Relaxed structures: Al0.9375Ga0.0625As0.3125P0.6875/GaP0.8125Sb0.1875 on AlAs0.25P0.75(001)

Each layer is strained to the substrate's lattice, and an alloy is one quasirandom cell.

Bulk Al0.9375Ga0.0625As0.3125P0.6875, strained in its (001) plane (15 Al, 5 As, 1 Ga and 11 P atoms), relaxed in r2SCAN+rVV10:
32
Lattice="7.798 0 0 0 7.798 0 0 0 11.0649" pbc="T T T"
Al 7.752 3.899 0.643
Al 7.796 0.001 0.67
Al 3.945 3.904 0.651
Al 3.9 7.792 0.678
As 1.944 3.908 2.04
P 5.855 3.907 2.04
P 1.943 7.789 2.036
P 5.854 7.791 2.037
Al 1.947 1.907 3.42
Al 5.851 1.954 3.375
Al 5.889 5.845 3.411
Al 1.907 5.891 3.456
As 3.914 1.954 4.84
As 7.783 1.953 4.843
As 3.912 5.846 4.84
P 7.783 5.846 4.842
Al 7.749 7.759 6.233
Al 3.949 0 6.27
Al 3.901 3.901 6.3
Al 7.797 3.939 6.264
P 1.942 3.906 7.644
P 5.857 3.906 7.643
As 1.942 7.786 7.639
P 5.858 7.792 7.646
Al 5.854 1.947 8.993
Ga 1.942 1.986 9.036
Al 5.849 5.852 9.003
Al 1.95 5.806 9.051
P 3.913 1.948 10.373
P 7.782 1.948 10.374
P 3.914 5.85 10.374
P 7.783 5.85 10.374

Bulk GaP0.8125Sb0.1875, strained in its (001) plane (GaP0.8125Sb0.1875), relaxed in r2SCAN+rVV10:
{"group": "Pmm2", "cell": {"a": 7.798, "b": 7.798, "c": 11.196}, "sites": [["Ga", "2e", 0.2307, 0, 0.8052], ["Ga", "2e", 0.246, 0, 0.3162], ["Ga", "2f", 0.2306, 0.5, 0.3057], ["Ga", "2f", 0.2336, 0.5, 0.8028], ["Ga", "2g", 0, 0.2472, 0.0587], ["Ga", "2g", 0, 0.2493, 0.5566], ["Ga", "2h", 0.5, 0.2341, 0.5716], ["Ga", "2h", 0.5, 0.25, 0.084], ["P", "1a", 0, 0, 0.4379], ["P", "1a", 0, 0, 0.9368], ["P", "1b", 0, 0.5, 0.4375], ["P", "1b", 0, 0.5, 0.9363], ["P", "1c", 0.5, 0, 0.4381], ["P", "4i", 0.2405, 0.247, 0.1908], ["P", "4i", 0.2416, 0.2472, 0.684], ["Sb", "1c", 0.5, 0, 0.9377], ["Sb", "1d", 0.5, 0.5, 0.437], ["Sb", "1d", 0.5, 0.5, 0.9379]]}

A superlattice of the two layers (23 Al, 9 As, 25 Ga, 35 P and 4 Sb atoms), relaxed in r2SCAN:
96
Lattice="7.798 0 0 0 7.798 0 0 0 33.3986" pbc="T T T"
Al 7.762 3.894 0.617
Al 7.795 0.006 0.663
Al 3.942 3.764 0.715
Al 3.9 0.128 0.762
P 1.921 0.016 2.072
P 5.876 0.015 2.072
As 1.923 3.885 2.066
P 5.881 3.883 2.053
Al 5.884 1.958 3.424
Al 5.885 5.839 3.416
Al 1.919 1.91 3.475
Al 1.912 5.89 3.464
As 3.917 1.956 4.857
As 7.783 1.954 4.916
As 3.913 5.844 4.851
P 7.782 5.844 4.851
Al 3.901 3.901 6.319
Al 7.797 3.953 6.298
Al 7.749 7.743 6.266
Al 3.951 7.797 6.286
P 1.945 3.91 7.668
P 5.854 3.909 7.668
As 1.946 7.78 7.663
P 5.855 7.787 7.671
Al 5.853 1.947 9.015
Al 5.847 5.85 9.029
Ga 1.941 1.986 9.056
Al 1.952 5.805 9.078
P 3.913 1.949 10.396
P 7.781 1.949 10.397
P 3.915 5.847 10.395
P 7.782 5.847 10.398
Al 3.947 3.907 11.74
Al 7.749 3.898 11.738
Al 7.796 -0.001 11.755
Al 3.9 7.788 11.757
As 1.948 3.914 13.126
P 5.85 3.912 13.14
P 1.947 7.782 13.114
P 5.85 7.785 13.117
Al 1.964 1.904 14.485
Al 5.834 1.943 14.454
Al 1.905 5.893 14.548
Al 5.891 5.856 14.514
As 3.908 1.94 15.933
As 7.79 1.941 15.869
As 3.906 5.86 15.934
P 7.788 5.861 15.939
Ga 7.786 0 17.314
Ga -0.001 3.905 17.293
Ga 3.898 3.903 17.371
Ga 3.908 7.796 17.391
P 1.922 0.022 18.685
P 5.875 0.021 18.703
P 1.922 3.88 18.678
P 5.875 3.88 18.68
Ga 1.833 5.849 19.973
Ga 5.965 5.844 19.98
Ga 1.945 1.952 20.083
Ga 5.852 1.956 20.089
P 0.001 1.953 21.424
P 0.002 5.848 21.419
P 3.897 1.953 21.478
Sb 3.897 5.848 21.481
Ga 0 0.007 22.766
Ga 0.001 3.894 22.768
Ga 3.899 0.129 22.968
Ga 3.898 3.772 22.971
P 1.877 0.024 24.212
P 5.921 0.024 24.212
P 1.877 3.877 24.212
P 5.922 3.877 24.212
Ga 1.82 5.848 25.544
Ga 5.978 5.849 25.546
Ga 1.798 1.952 25.571
Ga 6 1.951 25.573
P 0.001 1.952 27.044
P 0.002 5.847 27.04
Sb 3.898 1.952 27.06
Sb 3.898 5.846 27.06
Ga 0.004 0.024 28.402
Ga 0 3.875 28.411
Ga 3.894 0 28.698
Ga 3.899 3.9 28.707
P 1.866 0.021 29.893
P 5.93 0.023 29.875
P 1.867 3.876 29.899
P 5.931 3.876 29.897
Ga 1.783 5.849 31.189
Ga 6.01 5.86 31.174
Ga 1.907 1.946 31.301
Ga 5.893 1.936 31.288
P 3.907 1.933 32.637
Sb 3.903 5.858 32.624
P 7.792 1.938 32.695
P 7.788 5.86 32.691
